Relaxed surfaces of V2TaO9TiI (P4/n)

Miller indices refer to the conventional cell with roughly a = 6.6 Å, c = 10.0 Å. A slab's termination, or an adsorbate's site, needn't be the most stable one. Unless it was free, the lattice is the bulk crystal's, which may come from another functional.

A (001) slab (4 I, 36 O, 4 Ta, 4 Ti and 8 V atoms), relaxed in r2SCAN+rVV10:
56
Lattice="6.6164 0 0 0 6.6164 0 0 0 36.505" pbc="T T F"
I 4.962 4.962 7.43
Ti 4.962 4.962 10.029
O 5.145 0.284 10.163
O 4.78 3.024 10.163
O 0.284 4.78 10.163
O 3.024 5.145 10.163
V 4.962 1.654 11.12
V 1.654 4.962 11.12
O 3.531 1.459 12.08
O 6.394 1.849 12.08
O 1.849 3.531 12.08
O 4.962 4.962 12.142
O 1.459 6.394 12.08
Ta 1.654 1.654 12.592
Ta 4.962 4.962 13.923
O 5.107 0.255 14.368
O 1.654 1.654 14.376
O 4.818 3.053 14.368
O 0.255 4.818 14.368
O 3.053 5.107 14.368
V 4.962 1.654 15.374
V 1.654 4.962 15.374
O 3.577 1.528 16.326
O 6.348 1.78 16.326
O 1.78 3.577 16.326
O 1.528 6.348 16.326
Ti 1.654 1.654 16.405
I 4.962 4.962 17.412
I 1.654 1.654 19.093
Ti 4.962 4.962 20.1
O 5.088 0.269 20.179
O 4.837 3.039 20.179
O 0.269 4.837 20.179
O 3.039 5.088 20.179
V 4.962 1.654 21.13
V 1.654 4.962 21.13
O 3.563 1.51 22.137
O 6.362 1.799 22.137
O 1.799 3.563 22.137
O 4.962 4.962 22.129
O 1.51 6.362 22.137
Ta 1.654 1.654 22.581
Ta 4.962 4.962 23.913
O 5.157 0.223 24.425
O 1.654 1.654 24.363
O 4.768 3.086 24.425
O 0.223 4.768 24.425
O 3.086 5.157 24.425
V 4.962 1.654 25.385
V 1.654 4.962 25.385
O 3.592 1.472 26.342
O 6.332 1.836 26.342
O 1.836 3.592 26.342
O 1.472 6.332 26.342
Ti 1.654 1.654 26.476
I 1.654 1.654 29.075
